Relaxed structures: amorphous SiO2/HfO2 with an oxide layer of 75% Y and 25% Ce

Each slab has the added oxide between SiO2 below and HfO2 above. Learned potentials melted, quenched and relaxed it. DFT then relaxed only its middle, for up to 12 steps.

A slab (Ce2Hf24O109Si24Y6), relaxed in r2SCAN:
165
Lattice="10.5 0 0 0 10.5 0 0 0 29" pbc="T T F"
O 4.413 2.258 5.218
O 3.94 5.146 5.268
O 2.058 3.404 5.407
O 4.41 7.723 5.522
O 5.436 10.142 5.609
O 2.868 0.084 5.678
O 1.858 6.798 5.677
O 9.622 7.086 5.726
Si 3.628 3.621 5.752
O 0.536 1.276 5.915
O 7.02 7.79 5.883
Si 4.308 0.776 5.966
Si 3.434 6.524 6.004
O 0.703 9.109 6.096
O 10.113 3.799 6.247
Si 5.616 8.594 6.173
Si 0.883 2.815 6.336
O 7.891 5.193 6.356
Si 0.564 7.515 6.354
Si 1.424 10.497 6.415
Si 8.194 6.815 6.477
Si 8.693 3.921 7.021
O 8.135 2.381 7.068
O 3.928 3.719 7.34
O 4.317 1.161 7.558
O 3.536 6.479 7.614
O 5.439 8.671 7.79
O 1.507 2.741 7.852
O 1.609 0.13 8.037
O 0.491 7.145 7.95
O 6.822 0.281 8.086
O 8.406 7.182 8.058
Si 4.563 2.6 8.295
Si 7.302 1.797 8.352
O 6.127 2.892 8.393
O 8.848 4.271 8.581
Si 1.221 1.483 8.839
Si 6.03 9.64 8.94
O 10.036 0.927 8.972
Si 9.74 7.282 8.996
Si 3.243 6.173 9.204
O 9.985 8.822 9.55
O 2.216 4.898 9.585
O 3.844 2.66 9.711
O 7.949 2.123 9.813
O 4.519 5.321 9.867
Si 9.232 10.215 9.875
O 7.638 9.669 9.951
Si 8.719 3.547 10.068
O 5.044 9.788 10.126
Si 3.481 4.117 10.319
O 9.571 6.37 10.303
O 2.82 7.362 10.26
O 1.597 1.516 10.4
O 10.082 3.088 10.897
O 7.933 4.553 11.037
O 6.987 7.068 10.966
O 9.628 0.435 11.346
Si 8.23 6.156 11.31
Si 0.279 1.672 11.378
Y 6.079 8.78 11.767
O 3.359 3.763 11.868
Si 2.773 7.598 11.912
O 3.704 8.862 12.28
O 1.224 7.794 12.528
O 3.331 6.247 12.662
O 8.772 6.366 12.81
O 6.888 0.167 12.868
O 0.805 1.491 12.871
Si 3.347 4.708 13.195
Y 2.92 0.283 13.313
Y 10.339 5.193 13.622
Y 8.95 0.987 13.685
O 9.148 3.356 13.854
O 1.911 4.329 13.878
O 9.802 9.386 13.923
O 6.483 8.417 14.017
Si 0.669 8.465 13.982
O 4.624 4.328 14.083
Si 6.298 10.038 14.262
O 1.872 9.398 14.501
O 4.795 10.497 14.597
O 0.074 7.207 14.882
O 2.92 1.694 14.985
O 7.001 2.337 15.192
Y 8.407 8.146 15.192
O 7.519 10.287 15.318
O 10.296 1.785 15.603
Hf 1.64 3.053 15.587
Hf 5.468 3.495 15.679
Hf 8.678 3.351 15.811
O 10.469 4.592 15.78
O 7.131 4.777 15.923
O 3.041 4.229 16.383
Ce 3.515 0.173 16.838
O 5.133 1.862 17.202
O 8.583 6.962 17.226
O 5.226 9.501 17.188
O 8.855 9.494 17.239
O 1.635 9.63 17.271
O 1.813 1.877 17.368
O 8.54 1.933 17.427
Hf 0.017 5.898 17.443
O 1.822 6.919 17.43
Y 6.943 0.359 17.462
Ce 10.451 0.464 17.493
O 5.267 4.373 17.516
O 5.184 6.799 17.634
O 8.926 4.495 17.877
Hf 3.439 5.591 17.87
Hf 6.96 5.599 17.889
O 1.145 4.537 18.326
Hf 5.165 2.924 19.047
Hf 1.748 8.339 18.974
Hf 5.186 8.332 18.976
Hf 8.722 8.303 18.976
O 3.467 9.414 19.003
Hf 1.887 2.906 19.125
Hf 8.525 2.975 19.142
O 6.972 9.383 19.115
O 3.527 4.185 19.306
O 6.876 4.179 19.343
O 10.372 6.884 19.329
O 10.47 9.467 19.255
O 10.449 1.972 19.432
O 3.529 1.664 19.502
O 6.909 1.66 19.465
O 3.392 6.927 19.531
O 7.085 6.895 19.491
O 1.709 2.835 21.16
O 5.21 2.833 21.158
O 8.711 2.833 21.158
O 1.709 8.085 21.168
O 5.209 8.084 21.163
O 8.714 8.082 21.166
O 1.712 0.308 21.357
O 5.212 0.307 21.355
O 8.716 0.306 21.358
O 1.712 5.559 21.36
O 5.21 5.559 21.359
O 8.713 5.557 21.358
Hf 3.462 1.422 21.643
Hf 6.964 1.42 21.642
Hf 10.463 1.422 21.645
Hf 6.963 6.671 21.649
Hf 3.461 6.674 21.651
Hf 10.462 6.673 21.652
Hf 1.711 4.086 22.746
Hf 5.211 4.083 22.744
Hf 8.712 4.083 22.744
Hf 5.212 9.336 22.747
Hf 8.714 9.335 22.748
Hf 1.712 9.338 22.75
O 3.464 2.791 23.114
O 6.962 2.791 23.112
O 10.459 2.79 23.117
O 3.467 8.042 23.122
O 6.959 8.043 23.117
O 10.46 8.04 23.126
O 3.46 5.232 23.174
O 6.962 5.232 23.172
O 10.462 5.231 23.174
O 3.461 10.484 23.17
O 6.964 10.484 23.169
O 10.464 10.482 23.173

A slab (Ce2Hf24O109Si24Y6), relaxed in r2SCAN:
165
Lattice="10.5 0 0 0 10.5 0 0 0 29" pbc="T T F"
O 0.461 9.756 5.065
O 0.655 1.933 5.17
O 9.621 7.134 5.26
O 3.019 0.403 5.498
O 9.746 4.379 5.564
Si 1.363 0.512 5.674
O 8.379 9.39 5.748
Si 9.87 8.713 5.758
Si 10.28 2.947 6.155
Si 9.252 5.818 6.208
O 5.738 10.232 6.178
O 7.651 5.815 6.613
O 3.642 8.702 6.616
Si 4.124 10.233 6.555
O 8.962 2.128 6.693
O 4.944 6.432 6.691
Si 7.14 9.61 6.805
O 2.16 6.698 7.154
O 0.056 8.493 7.211
O 1.25 0.537 7.291
Si 3.674 7.267 7.327
Si 6.43 6.566 7.406
O 0.745 3.134 7.471
O 6.796 8.162 7.469
O 10.139 5.967 7.564
Si 0.728 7.141 7.807
O 7.773 0.113 7.919
O 4.055 0.388 8.049
Si 8.644 1.46 8.145
Si 0.999 1.764 8.327
O 10.07 1.296 8.939
O 6.143 5.999 8.928
O 3.961 7.389 8.922
O 7.791 2.347 9.2
Si 3.224 0.449 9.445
O 2.254 1.797 9.369
O 0.89 7.452 9.39
O 2.1 9.784 9.53
Si 4.786 6.289 9.783
O 3.778 5.062 10.063
Si 1.259 8.697 10.346
O 4.256 0.352 10.69
Si 8.321 2.508 10.73
O 1.269 4.558 10.667
O 9.403 3.671 10.772
O 10.349 9.245 11.031
O 5.129 6.835 11.241
O 8.906 1.081 11.281
Si 2.743 4.703 11.271
O 2.257 8.226 11.515
O 7.085 2.924 11.678
Si 10.493 4.403 11.725
O 7.574 7.763 11.778
Si 9.856 0.023 12.011
O 3.429 3.581 12.199
O 9.9 5.853 12.171
Si 4.587 0.033 12.282
Si 6.062 7.632 12.282
O 2.573 5.876 12.474
O 5.399 9.104 12.517
O 5.795 0.992 12.847
Hf 9.235 7.58 12.845
O 0.613 0.522 12.858
O 0.511 3.515 12.936
Si 2.169 7.424 12.908
Si 6.652 2.351 13.122
O 3.313 0.295 13.168
O 9.014 9.721 13.162
Y 2.107 2.143 13.413
O 6.046 6.651 13.595
O 0.747 7.865 13.595
Y 4.411 5.038 13.841
O 3.381 7.671 13.932
O 5.974 3.521 14.002
O 7.801 1.771 14.114
O 8.442 7.798 14.641
Y 7.111 10.176 14.765
O 3.339 3.353 14.948
Ce 0.244 9.906 14.994
O 0.864 1.595 15.294
Hf 6.922 6.749 15.531
O 8.008 5.164 15.732
O 5.728 8.533 15.656
O 2.602 5.735 15.903
Y 7.269 2.947 15.955
O 5.212 5.723 16.01
Ce 3.73 7.946 16.022
O 9.001 10.465 16.062
O 5.948 0.87 16.155
Si 2.861 4.162 16.21
O 1.998 9.551 16.15
Si 0.304 2.497 16.489
O 9.377 3.162 16.57
O 1.371 3.712 16.775
O 3.74 4.092 17.628
O 0.409 1.538 17.848
Y 8.871 5.329 17.8
O 7.041 6.774 17.752
O 6.943 4.104 17.916
O 0.139 6.686 17.943
O 3.916 9.395 17.859
O 7.222 9.47 17.947
Hf 5.564 0.259 18.046
O 3.634 1.377 17.994
O 0.177 9.506 18.044
O 7.406 1.564 18.056
O 3.778 6.807 18.081
Hf 5.397 5.402 18.207
Hf 2.073 10.451 18.165
Hf 8.906 0.035 18.255
Y 1.922 5.577 18.288
O 9.121 3.802 19.411
Hf 3.642 2.694 19.491
Hf 7.172 2.845 19.544
Hf 0.133 7.975 19.516
Hf 7.217 8.001 19.496
O 1.86 3.794 19.562
Hf 3.853 8.119 19.628
O 2.055 9.103 19.625
Hf 0.212 2.614 19.661
O 5.272 3.932 19.696
O 8.916 9.133 19.765
O 5.531 9.19 19.782
O 5.506 1.411 19.861
O 5.523 6.593 19.946
O 8.877 6.621 19.928
O 1.935 1.253 19.977
O 9.078 1.277 19.984
O 1.915 6.677 20.071
O 3.709 2.474 21.648
O 7.211 2.475 21.649
O 0.214 7.726 21.645
O 3.712 7.724 21.646
O 7.215 7.726 21.646
O 0.212 2.473 21.651
O 0.209 5.198 21.845
O 3.712 5.198 21.844
O 7.21 5.197 21.843
O 0.211 10.446 21.845
O 3.711 10.447 21.841
O 7.213 10.449 21.843
Hf 1.961 1.061 22.133
Hf 5.462 1.062 22.131
Hf 8.963 1.063 22.134
Hf 1.961 6.311 22.129
Hf 5.461 6.313 22.13
Hf 8.959 6.311 22.131
Hf 0.21 3.725 23.235
Hf 3.711 3.725 23.233
Hf 7.209 3.725 23.233
Hf 0.211 8.973 23.232
Hf 3.711 8.976 23.231
Hf 7.212 8.976 23.231
O 1.961 2.43 23.606
O 5.46 2.429 23.603
O 8.962 2.431 23.606
O 1.961 7.68 23.6
O 5.463 7.681 23.601
O 8.961 7.68 23.602
O 1.961 4.871 23.656
O 5.461 4.871 23.658
O 8.957 4.871 23.659
O 1.962 10.121 23.659
O 5.461 10.121 23.655
O 8.961 10.122 23.66

A slab (Ce2Hf24O109Si24Y6), relaxed in r2SCAN:
165
Lattice="10.5 0 0 0 10.5 0 0 0 29" pbc="T T F"
O 3.448 8.718 5.114
O 6.03 9.548 5.243
O 0.634 7.739 5.268
O 8.596 8.468 5.602
O 4.009 0.845 5.71
Si 2.166 7.961 5.84
Si 4.506 9.771 5.825
O 7.993 0.663 5.875
O 9.42 3.087 5.994
Si 7.485 9.611 6.016
O 9.349 5.873 6.085
O 2.666 6.396 6.066
O 3.148 3.468 6.177
Si 9.773 7.464 6.158
O 10.472 0.589 6.26
Si 9.185 1.55 6.553
Si 3.411 1.947 6.772
Si 9.834 4.478 6.799
Si 2.521 4.906 6.774
O 0.948 4.583 6.948
O 1.863 9.152 6.954
Si 1.078 0.036 7.315
O 2.069 1.305 7.431
O 4.611 9.432 7.423
O 7.209 9.273 7.579
O 10.144 7.732 7.735
O 4.399 2.02 8.07
O 3.348 5.159 8.131
O 8.902 1.745 8.153
O 9.188 4.302 8.287
Si 5.838 8.989 8.377
O 0.243 10.16 8.655
O 5.655 7.423 8.766
Si 0.101 8.566 9.039
Si 8.949 2.916 9.26
Si 4.124 4.87 9.509
O 1.558 8.108 9.522
O 6.147 10.085 9.579
Si 3.95 2.065 9.653
O 5.786 4.85 9.742
O 2.805 1.044 10.111
O 3.448 3.534 10.072
O 7.684 2.153 10.153
Si 4.75 7.368 10.231
O 9.55 8.284 10.218
O 3.67 6.184 10.28
Si 6.569 0.922 10.376
O 10.044 3.135 10.416
O 5.278 1.852 10.529
O 3.88 8.688 10.519
O 8.153 6.102 10.815
Si 2.284 8.417 10.941
Si 6.619 5.561 11.024
O 5.806 6.935 11.355
Si 8.864 7.456 11.436
Si 2.301 0.795 11.648
O 1.699 9.789 11.632
O 6.812 0.413 11.93
O 2.037 7.249 11.938
O 7.737 8.525 11.93
Si 10.431 2.941 12.014
O 1.093 1.774 12.07
O 6.548 4.626 12.31
O 3.562 0.91 12.645
O 9.823 7.274 12.729
O 9.168 2.383 12.848
O 0.525 4.215 12.81
Si 6.776 9.476 12.795
Y 7.008 2.592 12.916
O 5.31 8.923 13.135
O 4.367 3.284 13.436
Y 1.442 6.252 13.622
Si 3.943 1.821 13.981
O 3.753 6.718 13.972
O 7.616 9.8 14.142
Ce 9.864 9.165 14.166
Y 5.268 5.053 14.354
Si 4.611 8.037 14.389
O 5.355 1.314 14.709
O 1.12 8.395 14.741
O 7.047 3.574 14.762
O 2.618 1.603 14.915
Ce 0.626 3.104 15.105
O 1.805 4.647 15.172
O 5.912 7.37 15.158
O 3.886 9.09 15.357
O 10.39 0.383 15.656
O 9.043 8.018 15.846
Y 2.08 10.145 16.023
Hf 6.412 2.411 16.187
O 4.844 3.923 16.177
O 9.69 4.092 16.176
Y 6.976 9.064 16.165
O 7.689 0.763 16.532
Hf 9.424 0.49 17.634
O 2.444 1.438 17.693
O 7.502 3.349 17.674
Hf 9.768 7.592 17.729
O 0.432 9.362 17.736
O 0.35 5.849 17.868
O 3.076 6.006 17.904
O 5.489 9.37 17.918
O 5.219 2.178 17.995
O 10.344 2.314 17.99
Hf 4.294 4.338 18.013
O 5.55 5.978 17.989
O 8.383 9.082 18.049
O 2.998 9.289 18.009
Hf 9.381 4.239 18.163
O 8.36 6.254 18.395
Hf 4.241 7.618 18.447
Hf 4.085 0.518 18.525
O 8.092 0.972 19.207
O 2.662 3.869 19.191
Hf 1.419 2.179 19.372
Hf 1.625 5.757 19.413
Hf 6.82 2.459 19.473
Hf 6.815 5.709 19.547
Hf 1.525 9.319 19.539
Y 6.971 9.578 19.552
O 5.408 4.146 19.847
O 0.18 7.656 19.819
O 0.213 0.47 19.871
O 0.247 4.121 19.88
O 8.035 4.087 19.909
O 2.8 7.562 19.85
O 2.782 0.552 20.011
O 5.512 0.69 20.019
O 5.677 7.564 19.959
O 6.612 2.342 21.622
O 1.363 2.353 21.621
O 1.365 5.841 21.616
O 6.614 5.845 21.619
O 1.365 9.344 21.62
O 6.615 9.339 21.622
O 4.087 2.342 21.815
O 9.335 2.347 21.812
O 4.089 5.842 21.812
O 9.338 5.845 21.809
O 4.089 9.341 21.812
O 9.341 9.347 21.815
Hf 5.204 0.592 22.106
Hf 10.453 0.598 22.105
Hf 5.204 4.093 22.105
Hf 10.456 4.096 22.102
Hf 5.207 7.591 22.105
Hf 10.456 7.593 22.1
Hf 2.619 2.344 23.204
Hf 7.869 2.344 23.205
Hf 2.62 5.841 23.201
Hf 7.872 5.842 23.203
Hf 2.62 9.341 23.203
Hf 7.87 9.342 23.204
O 1.327 0.599 23.574
O 3.766 0.59 23.628
O 6.576 0.593 23.575
O 9.017 0.595 23.63
O 1.328 4.099 23.578
O 3.769 4.092 23.629
O 6.579 4.096 23.575
O 9.02 4.094 23.628
O 1.328 7.593 23.572
O 3.769 7.591 23.629
O 6.579 7.594 23.579
O 9.02 7.592 23.625

A slab (Ce2Hf24O109Si24Y6), relaxed in r2SCAN:
165
Lattice="10.5 0 0 0 10.5 0 0 0 29" pbc="T T F"
O 6.463 9.793 5.138
O 0.962 0.732 5.192
O 8.982 10.395 5.199
O 3.79 0.089 5.42
O 9.45 2.54 5.44
O 8.366 7.775 5.376
O 7.145 3.904 5.519
O 9.337 5.275 5.749
Si 7.912 9.303 5.717
Si 9.97 1.032 5.8
O 4.889 5.607 5.822
O 4.597 8.189 5.867
Si 5.062 9.721 5.976
Si 2.286 0.317 6.056
O 4.737 3.018 6.062
Si 8.681 3.822 6.087
Si 5.747 4.28 6.254
Si 9.066 6.73 6.431
Si 4.341 6.861 6.727
O 0.046 7.358 6.761
O 1.889 9.407 6.768
O 2.49 1.681 6.929
O 2.732 6.909 7.073
Si 3.699 2.698 7.252
Si 1.471 7.931 7.325
O 9.979 0.842 7.415
O 7.829 9.237 7.351
O 5.452 10.163 7.516
O 8.748 3.639 7.707
O 8.011 6.479 7.691
O 3.157 4.156 7.792
O 6.177 4.528 7.805
O 5.326 6.929 8.037
O 0.675 4.201 8.431
Si 6.609 5.971 8.412
Si 6.807 9.943 8.406
O 4.516 2.015 8.471
O 7.692 0.745 8.857
Si 9.326 0.834 8.9
O 1.147 8.184 8.903
Si 9.706 3.755 9.027
Si 2.186 4.391 9.065
O 9.743 2.233 9.632
O 2.536 5.832 9.739
O 9.937 10.073 9.724
O 6.425 9.163 9.784
Si 4.112 2.314 9.976
O 6.694 5.62 9.975
Si 0.055 8.596 10.034
O 2.694 3.22 10.115
O 9.25 4.785 10.197
O 9.387 7.468 10.204
O 4.189 7.911 10.338
O 5.383 3.169 10.531
O 3.778 0.972 10.702
Si 3.454 6.568 10.861
Si 5.876 4.629 10.979
Si 5.508 8.613 11.022
Si 9.447 6.114 11.177
O 4.522 5.455 11.386
O 0.856 8.688 11.467
O 0.517 6.066 11.625
O 6.201 7.508 11.97
O 5.096 9.734 12.125
Y 2.48 1.278 12.322
O 2.754 7.009 12.266
O 6.652 4.401 12.356
Si 1.158 7.346 12.415
O 8.649 6.292 12.562
O 1.14 2.668 13.208
O 4.45 1.406 13.43
Si 5.276 10.478 13.548
Ce 5.764 6.221 13.61
O 6.785 0.428 13.918
Y 6.127 2.816 13.87
O 0.638 7.523 13.895
O 1.985 0.342 14.185
O 4.549 4.195 14.159
Y 9.175 6.939 14.616
Hf 0.578 1.794 14.823
O 4.589 9.686 14.802
O 7.115 4.82 15.001
O 6.902 7.388 15.013
O 9.101 2.05 15.287
O 4.073 6.486 15.394
Y 3.07 4.308 15.664
O 9.877 5.079 15.735
Y 7.748 0.167 15.948
O 9.308 8.986 15.92
Hf 2.998 10.307 15.851
O 6.585 2.22 16.015
O 1.416 2.958 16.125
Hf 8.28 3.745 16.168
O 1.03 0.419 16.432
O 2.361 8.541 16.485
Si 3.119 7.101 16.565
O 1.94 6.001 16.723
Y 6.37 6.322 16.836
O 3.884 0.748 17.435
Hf 0.096 9.346 17.445
O 4.06 3.639 17.547
O 8.421 6.132 17.52
Hf 0.049 5.522 17.647
O 6.755 4.098 17.662
O 9.324 0.46 17.767
O 4.241 7.142 17.752
O 6.698 0.387 17.941
Hf 5.678 2.226 17.905
O 9.359 3.687 17.924
Ce 0.505 2.073 18.226
O 10.451 7.472 18.191
O 6.73 7.998 18.449
O 1.373 4.32 18.653
O 1.474 10.143 18.817
Hf 8.482 7.306 19.278
Hf 3.203 0.33 19.387
Hf 8.127 0.564 19.411
Hf 3.162 3.857 19.381
Hf 7.908 4.215 19.429
O 7.036 2.36 19.477
Hf 5.155 7.323 19.511
O 2.046 2.064 19.59
O 6.828 5.896 19.747
O 4.449 2.121 19.775
O 9.511 5.557 19.846
O 9.1 9.206 19.764
O 9.565 1.97 19.914
O 4.191 5.548 19.923
O 4.381 9.167 19.905
O 3.027 0.374 21.545
O 8.28 0.38 21.531
O 8.28 3.876 21.531
O 3.03 7.362 21.545
O 8.282 7.374 21.529
O 3.028 3.864 21.552
O 0.305 0.376 21.741
O 5.551 0.376 21.729
O 0.306 3.874 21.744
O 5.553 3.874 21.734
O 0.308 7.377 21.736
O 5.554 7.372 21.725
Hf 4.433 2.124 22.031
Hf 9.69 2.126 22.023
Hf 4.435 5.622 22.03
Hf 9.691 5.626 22.019
Hf 4.437 9.123 22.022
Hf 9.692 9.126 22.02
Hf 1.773 0.372 23.132
Hf 7.021 0.377 23.114
Hf 1.771 3.871 23.136
Hf 7.024 3.877 23.116
Hf 1.772 7.372 23.13
Hf 7.024 7.376 23.111
O 3.064 2.117 23.509
O 8.311 2.13 23.488
O 3.063 5.621 23.504
O 8.312 5.63 23.483
O 3.064 9.118 23.493
O 5.873 9.126 23.544
O 8.312 9.127 23.481
O 0.621 2.123 23.56
O 5.872 2.126 23.55
O 0.62 5.626 23.556
O 5.873 5.629 23.55
O 0.621 9.124 23.557

A slab (Ce2Hf24O109Si24Y6), relaxed in r2SCAN:
165
Lattice="10.5 0 0 0 10.5 0 0 0 30" pbc="T T F"
O 3.967 4.629 5.439
O 3.258 1.998 5.674
O 1.226 3.705 5.73
O 4.621 7.228 5.772
Si 2.859 3.557 6.034
O 6.643 5.344 6.102
Si 5.016 5.669 6.186
O 6.356 9.007 6.436
O 9.648 1.973 6.502
O 9.304 4.615 6.482
O 8.404 7.239 6.54
O 3.869 9.921 6.491
Si 10.417 3.417 6.713
Si 4.815 8.59 6.706
O 8.76 9.915 6.663
Si 3.644 0.997 6.921
Si 8.084 5.656 6.867
Si 7.81 8.662 7.068
Si 8.967 0.831 7.451
O 5.014 1.647 7.509
O 2.965 3.715 7.645
O 4.716 5.544 7.764
O 7.546 1.38 8.009
O 2.458 1.23 8.063
O 0.539 3.223 8.231
O 4.599 8.04 8.235
O 2.336 6.853 8.419
O 8.011 5.58 8.495
Si 2.073 2.758 8.597
O 9.85 0.458 8.745
Si 6.07 1.26 8.656
Si 3.93 6.607 8.661
O 7.625 8.585 8.701
O 5.637 10.237 9.025
O 10.43 6.488 9.219
O 0.984 8.976 9.311
Si 1.235 7.39 9.484
Si 9.033 5.789 9.699
O 6.014 2.273 9.93
Si 6.712 9.319 9.883
Si 0.09 10.127 9.884
O 2.352 3.076 10.137
O 9.31 4.262 10.163
O 4.064 6.133 10.22
O 1.049 0.638 10.714
O 7.579 10.418 10.821
O 5.975 8.36 10.903
O 8.228 6.435 10.961
O 1.756 7.07 11.001
O 9.739 9.278 10.978
Si 6.477 2.713 11.427
O 6.522 4.367 11.516
Si 3.088 6.261 11.513
O 8.118 2.395 11.65
Si 1.858 3.375 11.636
Si 9.243 3.553 11.592
O 0.272 3.247 11.892
Si 8.739 10.089 11.971
O 2.542 4.778 12.058
Si 7.495 5.529 12.124
Si 1.051 0.697 12.334
O 2.165 2.017 12.521
O 5.527 2.056 12.543
O 9.937 0.581 12.722
O 3.712 7.08 12.747
O 8.83 4.68 12.752
Y 5.866 8.19 12.986
O 7.993 9.304 13.143
O 2.01 10.191 13.143
O 6.861 6.363 13.289
Y 3.907 1.162 13.693
O 0.118 7.606 13.992
Ce 2.109 8.154 14.287
O 4.554 9.657 14.326
O 1.061 3.748 14.627
Y 10.265 5.431 14.609
Y 8.761 8.76 15.2
O 3.102 2.167 15.36
O 6.584 8.485 15.373
O 4.112 7.551 15.648
Si 5.071 8.889 15.716
Si 1.717 2.878 15.791
O 1.72 6.41 15.842
O 8.404 0.472 15.882
O 8.901 6.623 15.876
O 1.495 9.305 15.982
O 9.071 4.02 16.14
O 0.628 1.736 16.358
Y 3.642 5.798 16.813
Ce 8.657 2.078 16.88
O 4.777 9.748 17.042
O 2.046 3.912 17.071
O 9.743 8.939 17.31
Hf 8.349 5.527 17.384
Hf 1.125 0.089 17.489
Y 0.883 7.5 17.588
O 6.752 4.324 17.788
O 5.001 7.101 18.284
O 10.185 5.596 18.351
O 7.859 7.24 18.409
O 2.307 1.348 18.495
O 2.281 9.07 18.483
O 2.466 6.147 18.622
O 10.025 0.364 18.748
O 6.85 1.757 18.776
O 9.867 3.014 18.803
Hf 4.274 8.974 18.796
Hf 1.114 4.053 18.873
Hf 8.734 9.032 19.125
O 6.447 9.213 19.42
Hf 6.567 3.689 19.688
O 3.009 3.804 19.7
O 10.403 7.97 19.734
Hf 6.362 6.949 19.925
O 4.339 0.111 20.07
O 7.858 5.262 20.055
Hf 3.105 1.798 20.191
O 5.205 5.184 20.194
Hf 6.372 0.61 20.317
Hf 9.692 1.614 20.277
Hf 9.668 6.233 20.331
Hf 3.248 5.74 20.396
O 8.342 0.032 20.548
O 1.024 5.313 20.583
O 1.105 2.361 20.744
O 5.03 2.494 20.695
O 4.461 7.677 20.715
O 8.041 2.68 20.832
O 8.148 7.744 20.836
O 2.902 1.34 22.404
O 6.399 1.342 22.402
O 9.897 1.34 22.399
O 2.902 6.59 22.403
O 6.395 6.591 22.404
O 9.9 6.589 22.4
O 2.903 3.867 22.595
O 6.396 3.868 22.597
O 9.901 3.865 22.595
O 2.902 9.117 22.596
O 6.398 9.119 22.594
O 9.9 9.117 22.595
Hf 1.152 2.751 22.883
Hf 4.649 2.75 22.887
Hf 8.149 2.752 22.884
Hf 1.15 8.003 22.881
Hf 4.65 8 22.885
Hf 8.149 8.003 22.884
Hf 2.902 0.086 23.987
Hf 6.401 0.088 23.986
Hf 9.901 0.09 23.984
Hf 2.902 5.337 23.986
Hf 6.399 5.336 23.988
Hf 9.901 5.337 23.983
O 1.146 1.383 24.357
O 4.654 1.381 24.363
O 8.152 1.381 24.359
O 1.153 4.189 24.41
O 4.648 4.187 24.418
O 8.149 4.187 24.41
O 1.147 6.631 24.353
O 4.65 6.63 24.36
O 8.152 6.628 24.354
O 1.153 9.441 24.408
O 4.651 9.438 24.413
O 8.149 9.439 24.41

A slab (Ce2Hf24O109Si24Y6), relaxed in r2SCAN:
165
Lattice="10.5 0 0 0 10.5 0 0 0 30" pbc="T T F"
O 2.502 4.258 5.459
O 5.231 5.897 5.682
O 10.445 3.09 5.878
Si 3.899 4.96 6.109
O 7.493 2.953 6.303
O 7.966 6.501 6.338
O 4.702 3.563 6.437
Si 1.437 3.488 6.472
Si 9.06 3.06 6.818
Si 6.396 6.218 6.825
O 0.376 6.528 6.851
O 2.119 2.193 7.137
O 3.147 6.063 7.082
Si 6.14 3.351 7.186
Si 9.309 6.097 7.221
O 9.16 4.525 7.463
O 5.918 7.503 7.681
O 1.319 4.409 7.832
O 6.425 4.864 7.763
Si 1.668 5.991 7.772
O 9.197 1.808 7.852
O 5.834 2.175 8.255
O 5.696 10.062 8.42
O 3.481 0.656 8.501
Si 2.323 1.757 8.689
O 9.209 6.753 8.669
Si 6.169 8.598 8.841
Si 5.029 0.92 8.92
O 7.749 8.847 9.032
O 0.892 1.212 9.211
Si 9.854 1.72 9.334
O 1.892 6.64 9.251
Si 8.779 7.783 9.809
O 2.667 2.837 9.882
O 9.584 3.155 9.988
O 5.373 8.118 10.146
O 9.151 0.617 10.277
O 10.308 8.13 10.415
O 5.14 1.103 10.515
O 0.009 5.544 10.467
Si 0.882 6.881 10.521
O 7.962 7.027 10.998
Si 9.975 4.21 11.118
Si 2.283 3.205 11.407
Si 4.71 8.342 11.58
O 3.197 4.484 11.736
O 3.579 9.425 11.76
Si 9.05 0.751 11.869
O 0.766 3.549 11.867
O 1.767 6.786 11.892
O 8.719 4.619 12.024
O 4.357 6.864 12.11
O 8.081 1.992 12.247
Si 8.08 6.106 12.343
O 2.497 1.837 12.386
Si 3.079 5.96 12.425
O 8.436 9.858 12.41
Y 4.518 0.732 12.456
O 5.889 9.051 12.544
O 10.472 1.043 12.561
O 5.563 2.86 13.101
O 6.728 5.878 13.136
O 9.188 6.856 13.288
Si 7.142 9.619 13.327
Si 1.313 1.202 13.425
Si 7.026 2.281 13.429
O 6.603 0.656 13.817
O 3.139 5.621 14.012
O 1.531 10.169 14.002
Y 5.765 4.656 14.566
O 1.308 2.17 14.711
O 7.539 3.069 14.742
O 7.495 8.933 14.701
Si 9.542 6.449 14.819
O 3.774 0.526 14.894
O 10.46 5.116 14.919
O 3.011 8.262 15.199
Si 2.707 9.837 15.177
O 0.075 7.582 15.411
O 9.233 1.133 15.642
O 8.176 6.234 15.688
Y 10.176 3.137 15.805
Ce 2.069 6.316 15.769
Y 10.215 9.73 15.866
Y 7.144 0.664 16.123
O 4.976 3.347 16.304
Y 3.168 2.253 16.396
O 5.281 5.958 16.396
Ce 6.74 7.712 16.492
O 1.812 10.194 16.543
O 1.7 4.031 16.614
O 5.559 9.561 16.703
O 8.375 9.437 16.919
O 2.643 6.257 17.856
Hf 5.315 4.613 17.971
O 3.521 0.903 18.209
O 10.206 3.302 18.248
O 6.995 3.423 18.338
O 7.091 5.947 18.259
O 10.37 0.582 18.352
O 6.941 0.673 18.352
O 10.314 5.829 18.378
O 10.497 8.634 18.416
O 3.465 3.615 18.488
O 3.402 8.785 18.512
Hf 1.539 4.625 18.625
O 6.843 8.556 18.678
Hf 1.675 9.949 18.705
Hf 5.133 9.896 18.717
Hf 8.64 4.712 18.844
Hf 8.695 9.876 18.873
O 4.952 6.074 19.566
Hf 10.389 1.977 19.893
Hf 3.505 2.131 19.927
Hf 6.867 2.059 19.929
Hf 10.421 7.238 19.928
Hf 3.312 7.26 19.858
Hf 6.744 7.089 20.001
O 1.717 0.902 20.084
O 5.157 0.843 20.164
O 8.641 0.904 20.228
O 1.663 6.071 20.164
O 1.561 3.376 20.295
O 8.609 6.094 20.284
O 5.224 3.353 20.378
O 8.665 3.397 20.393
O 5.093 8.53 20.42
O 1.624 8.631 20.374
O 8.739 8.585 20.418
O 6.896 2.204 22.05
O 3.394 2.201 22.051
O 10.396 2.201 22.05
O 3.395 7.452 22.053
O 6.899 7.452 22.053
O 10.398 7.452 22.052
O 3.401 4.728 22.247
O 6.901 4.73 22.244
O 10.402 4.729 22.247
O 3.4 9.977 22.247
O 6.9 9.978 22.244
O 10.4 9.977 22.246
Hf 1.65 3.613 22.537
Hf 5.151 3.614 22.534
Hf 8.651 3.615 22.534
Hf 1.649 8.864 22.538
Hf 5.15 8.865 22.536
Hf 8.65 8.864 22.537
Hf 10.401 0.95 23.634
Hf 3.401 0.95 23.635
Hf 6.901 0.951 23.633
Hf 3.402 6.198 23.637
Hf 6.902 6.199 23.636
Hf 10.402 6.199 23.637
O 1.647 2.243 24.009
O 5.148 2.244 24.006
O 8.648 2.244 24.006
O 1.647 7.493 24.012
O 5.148 7.494 24.008
O 8.65 7.494 24.01
O 1.653 5.051 24.062
O 5.153 5.053 24.06
O 8.652 5.053 24.06
O 1.651 10.302 24.061
O 5.152 10.303 24.06
O 8.65 10.303 24.06
